Relaxed structures from a DFT study of the gas-phase ligand exchange HfCl4 + Zn(C2H5)2 → Hf(C2H5)Cl3 + Zn(C2H5)Cl

They can include metastable forms and fragments. Learned potentials proposed many of the starting structures.

The products' complex (4 C, 4 Cl, 10 H, 1 Hf and 1 Zn atoms, singlet), relaxed in ωB97X-D3(BJ):
20
pbc="F F F"
Hf -2.313 0.667 0.944
Cl -0.556 2.217 -0.156
Cl -3.515 -1.027 2.036
Cl -0.198 -0.373 1.854
Cl -3.515 2.548 1.621
Zn 1.203 0.88 0.441
C 3.107 0.615 0.095
H 3.25 0.537 -0.997
H 3.638 1.533 0.401
C 3.694 -0.612 0.807
H 3.583 -0.542 1.901
H 3.196 -1.545 0.494
H 4.77 -0.732 0.596
C -2.896 0.086 -1.067
H -2.879 0.93 -1.777
H -3.918 -0.328 -1.06
C -1.87 -0.995 -1.453
H -2.108 -1.472 -2.418
H -0.852 -0.578 -1.555
H -1.822 -1.808 -0.706

The reactants' complex (4 C, 4 Cl, 10 H, 1 Hf and 1 Zn atoms, singlet), relaxed in ωB97X-D3(BJ):
20
pbc="F F F"
Hf 1.93 0.091 -1.166
Cl 1.932 1.515 0.754
Cl -0.203 0.188 -2.189
Cl 3.454 -1.628 -1.665
Cl 2.916 1.72 -2.521
Zn -0.393 0.102 0.58
C -1.943 1.159 1.102
H -1.985 1.217 2.204
H -2.859 0.627 0.791
C -1.914 2.569 0.494
H -1.022 3.133 0.814
H -1.895 2.538 -0.608
H -2.797 3.163 0.787
C 0.889 -1.494 0.486
H 0.64 -1.651 1.555
H 1.998 -1.495 0.577
C 0.414 -2.701 -0.333
H -0.681 -2.807 -0.267
H 0.871 -3.643 0.01
H 0.647 -2.604 -1.405
